Computed properties of Nb3Ru4Al (I4/mmm)

Nb3Ru4Al was built from Nb3Ru4Cu (I4/mmm; itself a constructed crystal) by replacing Cu by Al.

How was it computed?
The geometry is from r2SCAN (our DFT code, 500 eV cutoff) under symmetry constraints. Values from the hybrid HSE06 (our DFT code), PBEsol (our DFT code) and the machine-learned potential SevenNet-0 follow a separate relaxation.

Computing times, on virtual CPUs of a shared AMD EPYC server
Method | k-points | One run
r2SCAN (our DFT code) | 9×9×9 | 52 s on 1 CPU
PBEsol (our DFT code) | 9×9×9 | 30 s on 1 CPU
r2SCAN+SOC (our DFT code) | 9×9×9 | 64 s on 12 CPUs
HISS (our DFT code) | 7×7×7 | 49 s on 6 CPUs
HSE06 (our DFT code) | 7×7×7 | 46 s on 6 CPUs
SevenNet-0 | n/a | under 1 s on 1 CPU
One run is the wall time to compute the 8-atom cell from scratch, at fixed geometry with those k-points, plus any analysis of its bands, orbitals and charges, which differs between methods.

HSE06 tends to make a metal's bands too wide and its moments too large, so a GGA is often nearer to measurement. The density of states is a broadened average over interpolated bands, and can be 20% or more from the value at the Fermi level itself.

Where are the atoms?
The crystal is tetragonal (I4/mmm). Its primitive cell in fractional coordinates:
a, b, c = 4.356, 4.356, 7.081 Å; α, β, γ = 107.92°, 72.08°, 90°
Al 0.5 0.5 0
Nb 0 0 0
Nb 0.2543 0.7457 0.4914
Nb 0.7457 0.2543 0.5086
Ru 0.6194 0.8806 0.7612
Ru 0.3806 0.1194 0.2388
Ru 0.1194 0.3806 0.7612
Ru 0.8806 0.6194 0.2388

What does the calculation predict?
Property | r2SCAN | HSE06 | PBEsol | SevenNet-0
Formation energy (eV/atom) | −0.485 | −0.614 | −0.406 | −0.404
Volume per atom (Å³) | 15.12 | 14.91 | 14.87 | 15.55
Bulk modulus (GPa) | n/a | n/a | 251 | 208
Density of states at E_F (states/eV per atom) | 0.70 | 0.51 | 0.73 | n/a
Shear modulus (GPa) | n/a | n/a | 94 | 30
Debye temperature from elasticity (K) | n/a | n/a | 419 | 240
Highest phonon at Γ (cm⁻¹) | n/a | 339 | 327 | 267

It has no band gap in r2SCAN, and the states at the Fermi level are mainly Nb d and Ru d. It has none in HISS or HSE06 either.

What is known of its stability?
At 0 K, PBEsol finds an imaginary vibration in a supercell of 216 atoms, which may only come from too few k-points, though PBEsol in the program GPAW finds no imaginary vibration at the zone centre.